Relaxed structures: Mg2Cd3Se5

In Mg2Cd3Se5, every Se atom was replaced by S or Te. Each began in the structure of Mg2Cd3Se5, and the atoms and the lattice relaxed within its symmetry.

Mg2Cd3Se5 (I-4m2), relaxed in HSE06 (our DFT code):
{"group": "I-4m2", "cell": {"a": 4.298, "c": 30.22}, "sites": [["Cd", "2a", 0, 0, 0], ["Cd", "4e", 0, 0, 0.1984], ["Mg", "4e", 0, 0, 0.4008], ["Se", "2c", 0, 0.5, 0.25], ["Se", "4f", 0, 0.5, 0.0518], ["Se", "4f", 0, 0.5, 0.6467]]}

Mg2Cd3Se5 (I-4m2), relaxed in PBEsol (our DFT code):
{"group": "I-4m2", "cell": {"a": 4.272, "c": 29.925}, "sites": [["Cd", "2a", 0, 0, 0], ["Cd", "4e", 0, 0, 0.1987], ["Mg", "4e", 0, 0, 0.4006], ["Se", "2c", 0, 0.5, 0.25], ["Se", "4f", 0, 0.5, 0.0515], ["Se", "4f", 0, 0.5, 0.6473]]}

Mg2Cd3Se5 (I-4m2), relaxed in r2SCAN+D4 (our DFT code):
{"group": "I-4m2", "cell": {"a": 4.277, "c": 30.042}, "sites": [["Cd", "2a", 0, 0, 0], ["Cd", "4e", 0, 0, 0.1984], ["Mg", "4e", 0, 0, 0.4008], ["Se", "2c", 0, 0.5, 0.25], ["Se", "4f", 0, 0.5, 0.0519], ["Se", "4f", 0, 0.5, 0.6465]]}

Mg2Cd3Se5 (I-4m2), relaxed in mBEEF (VASP):
{"group": "I-4m2", "cell": {"a": 4.303, "c": 30.24}, "sites": [["Cd", "2a", 0, 0, 0], ["Cd", "4e", 0, 0, 0.198], ["Mg", "4e", 0, 0, 0.401], ["Se", "2c", 0, 0.5, 0.25], ["Se", "4f", 0, 0.5, 0.0521], ["Se", "4f", 0, 0.5, 0.6459]]}

Mg2Cd3Se5 (I-4m2), relaxed in BLYP (SIESTA):
{"group": "I-4m2", "cell": {"a": 4.388, "c": 30.826}, "sites": [["Cd", "2a", 0, 0, 0], ["Cd", "4e", 0, 0, 0.1983], ["Mg", "4e", 0, 0, 0.4008], ["Se", "2c", 0, 0.5, 0.25], ["Se", "4f", 0, 0.5, 0.052], ["Se", "4f", 0, 0.5, 0.6464]]}

Mg2Cd3S5 (I-4m2), relaxed in r2SCAN+D4 (our DFT code):
{"group": "I-4m2", "cell": {"a": 4.087, "c": 28.723}, "sites": [["Cd", "2a", 0, 0, 0], ["Cd", "4e", 0, 0, 0.198], ["Mg", "4e", 0, 0, 0.401], ["S", "2c", 0, 0.5, 0.25], ["S", "4f", 0, 0.5, 0.0522], ["S", "4f", 0, 0.5, 0.6458]]}

Mg2Cd3S5 (I-4m2), relaxed in mBEEF (VASP):
{"group": "I-4m2", "cell": {"a": 4.107, "c": 28.962}, "sites": [["Cd", "2a", 0, 0, 0], ["Cd", "4e", 0, 0, 0.1979], ["Mg", "4e", 0, 0, 0.401], ["S", "2c", 0, 0.5, 0.25], ["S", "4f", 0, 0.5, 0.0525], ["S", "4f", 0, 0.5, 0.6454]]}

Mg2Cd3S5 (I-4m2), relaxed in BLYP (SIESTA):
{"group": "I-4m2", "cell": {"a": 4.196, "c": 29.484}, "sites": [["Cd", "2a", 0, 0, 0], ["Cd", "4e", 0, 0, 0.1982], ["Mg", "4e", 0, 0, 0.4009], ["S", "2c", 0, 0.5, 0.25], ["S", "4f", 0, 0.5, 0.0523], ["S", "4f", 0, 0.5, 0.6459]]}

Mg2Cd3Te5 (I-4m2), relaxed in HSE06 (our DFT code):
{"group": "I-4m2", "cell": {"a": 4.618, "c": 32.531}, "sites": [["Cd", "2a", 0, 0, 0], ["Cd", "4e", 0, 0, 0.1993], ["Mg", "4e", 0, 0, 0.4004], ["Te", "2c", 0, 0.5, 0.25], ["Te", "4f", 0, 0.5, 0.0509], ["Te", "4f", 0, 0.5, 0.6483]]}

Mg2Cd3Te5 (I-4m2), relaxed in PBEsol (our DFT code):
{"group": "I-4m2", "cell": {"a": 4.583, "c": 32.216}, "sites": [["Cd", "2a", 0, 0, 0], ["Cd", "4e", 0, 0, 0.1996], ["Mg", "4e", 0, 0, 0.4002], ["Te", "2c", 0, 0.5, 0.25], ["Te", "4f", 0, 0.5, 0.0506], ["Te", "4f", 0, 0.5, 0.649]]}

Mg2Cd3Te5 (I-4m2), relaxed in r2SCAN+D4 (our DFT code):
{"group": "I-4m2", "cell": {"a": 4.6, "c": 32.352}, "sites": [["Cd", "2a", 0, 0, 0], ["Cd", "4e", 0, 0, 0.1993], ["Mg", "4e", 0, 0, 0.4004], ["Te", "2c", 0, 0.5, 0.25], ["Te", "4f", 0, 0.5, 0.051], ["Te", "4f", 0, 0.5, 0.6483]]}

Mg2Cd3Te5 (I-4m2), relaxed in mBEEF (VASP):
{"group": "I-4m2", "cell": {"a": 4.621, "c": 32.52}, "sites": [["Cd", "2b", 0, 0, 0.5], ["Cd", "4e", 0, 0, 0.301], ["Mg", "4e", 0, 0, 0.0995], ["Te", "2d", 0, 0.5, 0.75], ["Te", "4f", 0, 0.5, 0.148], ["Te", "4f", 0, 0.5, 0.551]]}

Mg2Cd3Te5 (I-4m2), relaxed in BLYP (SIESTA):
{"group": "I-4m2", "cell": {"a": 4.725, "c": 33.134}, "sites": [["Cd", "2a", 0, 0, 0], ["Cd", "4e", 0, 0, 0.199], ["Mg", "4e", 0, 0, 0.4004], ["Te", "2c", 0, 0.5, 0.25], ["Te", "4f", 0, 0.5, 0.0511], ["Te", "4f", 0, 0.5, 0.648]]}

Mg2Cd3S5 (I-4m2), held on the lattice of Mg2Cd3Se5, relaxed in HSE06 (our DFT code):
{"group": "I-4m2", "cell": {"a": 4.298, "c": 30.222}, "sites": [["Cd", "2a", 0, 0, 0], ["Cd", "4e", 0, 0, 0.1984], ["Mg", "4e", 0, 0, 0.4008], ["S", "2c", 0, 0.5, 0.25], ["S", "4f", 0, 0.5, 0.0518], ["S", "4f", 0, 0.5, 0.6467]]}

Mg2Cd3S5 (I-4m2), held on the lattice of Mg2Cd3Se5, relaxed in PBEsol (our DFT code):
{"group": "I-4m2", "cell": {"a": 4.272, "c": 29.925}, "sites": [["Cd", "2a", 0, 0, 0], ["Cd", "4e", 0, 0, 0.1988], ["Mg", "4e", 0, 0, 0.4006], ["S", "2c", 0, 0.5, 0.25], ["S", "4f", 0, 0.5, 0.0514], ["S", "4f", 0, 0.5, 0.6475]]}

Mg2Cd3S5 (I-4m2), held on the lattice of Mg2Cd3Se5, relaxed in r2SCAN+D4 (our DFT code):
{"group": "I-4m2", "cell": {"a": 4.277, "c": 30.043}, "sites": [["Cd", "2a", 0, 0, 0], ["Cd", "4e", 0, 0, 0.1984], ["Mg", "4e", 0, 0, 0.4008], ["S", "2c", 0, 0.5, 0.25], ["S", "4f", 0, 0.5, 0.0519], ["S", "4f", 0, 0.5, 0.6466]]}

Mg2Cd3S5 (I-4m2), held on the lattice of Mg2Cd3Se5, relaxed in mBEEF (VASP):
{"group": "I-4m2", "cell": {"a": 4.303, "c": 30.241}, "sites": [["Cd", "2a", 0, 0, 0], ["Cd", "4e", 0, 0, 0.1977], ["Mg", "4e", 0, 0, 0.4012], ["S", "2c", 0, 0.5, 0.25], ["S", "4f", 0, 0.5, 0.0523], ["S", "4f", 0, 0.5, 0.6454]]}

Mg2Cd3S5 (I-4m2), held on the lattice of Mg2Cd3Se5, relaxed in BLYP (SIESTA):
{"group": "I-4m2", "cell": {"a": 4.388, "c": 30.826}, "sites": [["Cd", "2a", 0, 0, 0], ["Cd", "4e", 0, 0, 0.1986], ["Mg", "4e", 0, 0, 0.4007], ["S", "2c", 0, 0.5, 0.25], ["S", "4f", 0, 0.5, 0.0518], ["S", "4f", 0, 0.5, 0.6467]]}
